Relaxed structures: Ru2Si on BP(110)

The contact is strained to fit the semiconductor's face, in one or more orientations, and the learned potential PET-MAD chose the terminations. DFT then relaxed each cell, with the semiconductor's middle held.

A periodic cell with two interfaces (B41P44Ru37Si20), relaxed in r2SCAN:
142
Lattice="3.2046 4.532 0 -6.4092 4.532 0 2.079 1.2313 40.6287" pbc="T T T"
B -1.602 2.266 0.801
B 1.602 2.266 0.801
P -3.205 3.399 0.801
P 0 3.399 0.801
B -1.602 6.798 0.801
P -3.205 7.931 0.801
B -3.205 4.532 2.403
B 0 4.532 2.403
B 3.205 4.532 2.403
P -4.807 5.665 2.403
P -1.602 5.665 2.403
P 1.602 5.665 2.403
B -1.602 2.266 4.006
B 1.602 2.266 4.006
P -3.205 3.399 4.006
P 0 3.399 4.006
B -1.602 6.798 4.006
P -3.205 7.931 4.006
B -3.206 4.531 5.613
B -0.012 4.534 5.621
B 3.208 4.544 5.571
P -4.804 5.666 5.589
P -1.604 5.666 5.617
P 1.598 5.664 5.638
B 1.6 2.325 7.138
P -3.204 7.948 7.138
P -3.205 3.37 7.222
P -0.007 3.4 7.23
B -1.594 6.794 7.22
B -1.616 2.265 7.273
B 3.198 4.642 8.63
B -3.213 4.619 8.693
P -4.78 5.694 8.653
B 0.016 4.482 8.879
P -1.578 5.637 8.862
P 1.556 5.709 8.96
P -3.055 8.124 10.182
P 0.095 3.227 10.534
Si -3.427 4.09 10.802
Ru -4.38 6.385 10.858
Ru -1.541 6.674 10.941
Ru -1.89 2.319 11.409
Si -0.014 0.873 11.55
Si -0.147 5.132 12.335
Si -3.159 7.559 12.567
Ru 0.514 2.877 12.924
Ru -2.608 4.986 12.893
Ru 2.196 4.991 13.626
Ru -0.982 7.234 13.591
Si -1.797 2.779 14.123
Si -5.067 4.89 14.366
Ru -0.456 4.716 14.68
Ru -3.717 6.868 14.655
Ru 0.088 2.125 15.562
Ru -3.052 4.344 15.575
Si 1.501 4.038 15.915
Si -1.696 6.386 15.871
Ru 0.693 6.294 16.56
Ru -2.551 8.571 16.604
Ru -0.943 4.003 17.279
Ru -4.146 6.27 17.27
Si -0.083 1.818 17.986
Si -3.3 4.074 17.977
Ru 1.7 4.359 18.288
Ru -1.492 6.625 18.256
Ru 1.114 6.905 19.217
Ru -2.095 9.184 19.23
Si -0.308 4.922 19.516
Si -3.497 7.194 19.51
Ru 0.565 2.736 20.246
Ru -2.655 5.006 20.212
Ru 2.158 4.999 20.915
Ru -1.047 7.248 20.89
Si 1.311 7.177 21.642
Si -1.905 9.463 21.635
Ru -0.493 4.668 21.928
Ru -3.673 6.922 21.94
Ru -3.101 4.349 22.791
Ru 0.112 2.104 22.87
Si 1.487 4.073 23.149
Si -1.705 6.312 23.206
Ru 0.655 6.304 23.907
Ru -2.544 8.539 23.876
Ru -0.999 3.999 24.562
Ru -4.166 6.173 24.575
Si -0.159 8.466 25.13
Si 3.101 6.267 25.229
Ru 1.685 4.332 25.484
Ru -1.54 6.695 25.537
Si -0.217 5.036 26.599
Si -3.661 7.127 26.635
Ru 1.282 6.859 26.738
Ru 4.045 4.653 26.922
Ru -2.678 4.993 27.109
Ru 0.811 3.306 28.035
P 2.082 5.228 28.32
B 3.038 3.351 28.488
B 0.539 7.87 28.601
P -1.087 4.471 28.743
P -1.005 9.167 28.694
P 0.532 2.378 30.195
B -1.125 5.78 30.21
B 2.126 5.824 30.209
P -2.774 6.908 30.153
P 0.493 6.883 30.25
B -4.325 5.725 30.306
B 0.5 3.516 31.793
P -1.124 4.639 31.825
P 2.096 4.642 31.782
B -2.73 8.022 31.798
B 0.483 8.025 31.839
P -1.121 9.135 31.864
P 0.485 2.375 33.404
B -4.331 5.759 33.435
B -1.124 5.763 33.426
B 2.093 5.763 33.402
P -2.729 6.891 33.408
P 0.487 6.888 33.427
B 0.48 3.498 35.016
P -1.122 4.631 35.024
P 2.085 4.634 35.013
B -2.727 8.026 35.016
B 0.48 8.028 35.024
P -1.125 9.162 35.029
P 0.477 2.364 36.623
B -4.33 5.763 36.623
B -1.126 5.763 36.623
B 2.079 5.763 36.623
P -2.728 6.896 36.623
P 0.477 6.896 36.623
B 0.477 3.497 38.225
P -1.126 4.63 38.225
P 2.079 4.63 38.225
B -2.728 8.029 38.225
B 0.477 8.029 38.225
P -1.126 9.162 38.225
P 0.477 2.364 39.828
B -4.33 5.763 39.828
B -1.126 5.763 39.828
B 2.079 5.763 39.828
P -2.728 6.896 39.828
P 0.477 6.896 39.828

A periodic cell with two interfaces (B35P39Ru31Si14), relaxed in r2SCAN:
119
Lattice="3.2046 4.532 0 -6.4092 4.532 0 -0.5414 3.918 34.0145" pbc="T T T"
B -1.602 2.266 0.801
P -3.205 3.399 0.801
P 0 3.399 0.801
B -4.807 6.798 0.801
B -1.602 6.798 0.801
P -3.205 7.931 0.801
B -3.205 4.532 2.403
B 0 4.532 2.403
P -4.807 5.665 2.403
P -1.602 5.665 2.403
P 1.602 5.665 2.403
B -3.205 9.064 2.403
B -1.602 2.266 4.006
P -3.205 3.399 4.006
P 0 3.399 4.006
B -4.807 6.798 4.006
B -1.602 6.798 4.006
P -3.205 7.931 4.006
B -3.205 4.528 5.615
B 0.009 4.529 5.599
P -4.8 5.668 5.626
P -1.602 5.665 5.622
P 1.61 5.659 5.583
B -3.204 9.069 5.613
B -1.591 2.246 7.157
P -3.18 3.385 7.223
P -0.002 3.37 7.186
B -4.799 6.797 7.241
B -1.607 6.865 7.197
P -3.209 7.957 7.235
B -0.028 4.588 8.676
P -1.622 5.673 8.713
B -3.149 4.556 8.761
P 1.568 5.711 8.787
P -4.787 5.645 8.865
B -3.198 9.094 8.854
P -0.52 4.111 10.515
P -3.201 7.96 10.533
B -4.515 6.546 10.597
Ru 0.976 7.123 10.571
Ru -2.17 5.775 11.01
Ru 1.348 4.207 11.795
Si -0.507 1.701 11.854
Si -3.655 3.981 11.906
Ru -4.704 6.072 12.603
Ru -2.613 8.015 12.793
Ru -0.089 6.319 12.865
Ru -1.196 3.838 12.999
Si 1.042 3.605 14.091
Ru 2.342 5.646 14.073
Si -2.106 5.979 14.071
Ru -3.637 4.153 14.27
Ru -3.972 6.664 15.336
Si 1.131 7.273 15.272
Ru -0.177 5.263 15.356
Si -2.328 9.376 15.404
Ru 0.017 2.729 16.354
Ru -1.559 7.304 16.382
Ru -2.598 4.665 16.731
Ru -4.288 9.14 16.742
Ru 0.764 6.675 17.685
Si -3.517 7.115 17.721
Ru -1.804 9.839 17.72
Si -0.453 4.647 17.781
Ru -5.44 7.702 18.948
Si -0.432 8.351 18.85
Si -3.782 10.484 18.932
Ru -1.682 6.308 18.962
Ru -3.015 8.481 19.918
Ru -1.464 3.751 19.958
Ru 0.663 5.626 20.287
Ru -4.069 5.802 20.445
Ru -0.675 7.718 21.12
Si -4.985 8.154 21.249
Si -1.898 5.74 21.318
Ru -3.304 10.948 21.464
Si -2.298 9.03 22.198
Si 1.077 6.901 22.446
B -4.357 6.547 22.573
Ru -0.513 4.401 22.678
Ru -3.314 4.817 23.186
Ru -4.266 8.725 23.387
Ru -1.911 7.159 23.709
Ru -2.288 10.733 24.394
P -1.541 5.18 24.746
Ru 0.639 6.049 24.658
P -3.709 7.448 25.141
P -0.417 7.966 25.093
P 2.457 7.436 25.213
P -2.176 9.688 26.702
B -3.732 8.477 26.81
P -5.387 9.551 26.777
B -0.549 3.84 26.94
P -2.091 5.008 26.931
B -0.567 8.587 26.876
B -2.132 6.244 28.426
B 1.049 6.158 28.4
P -3.749 7.336 28.403
P -0.532 7.337 28.397
B -2.138 10.72 28.393
P -3.745 11.788 28.469
B -0.541 3.918 30.009
P -2.144 5.051 30.009
B -3.746 8.45 30.009
B -0.541 8.45 30.009
P -5.348 9.583 30.009
P -2.144 9.583 30.009
B -2.144 6.184 31.611
B 1.061 6.184 31.611
P -3.746 7.317 31.611
P -0.541 7.317 31.611
B -2.144 10.716 31.611
P -3.746 11.849 31.611
B -0.541 3.918 33.213
P -2.144 5.051 33.213
B -3.746 8.45 33.213
B -0.541 8.45 33.213
P -5.348 9.583 33.213
P -2.144 9.583 33.213
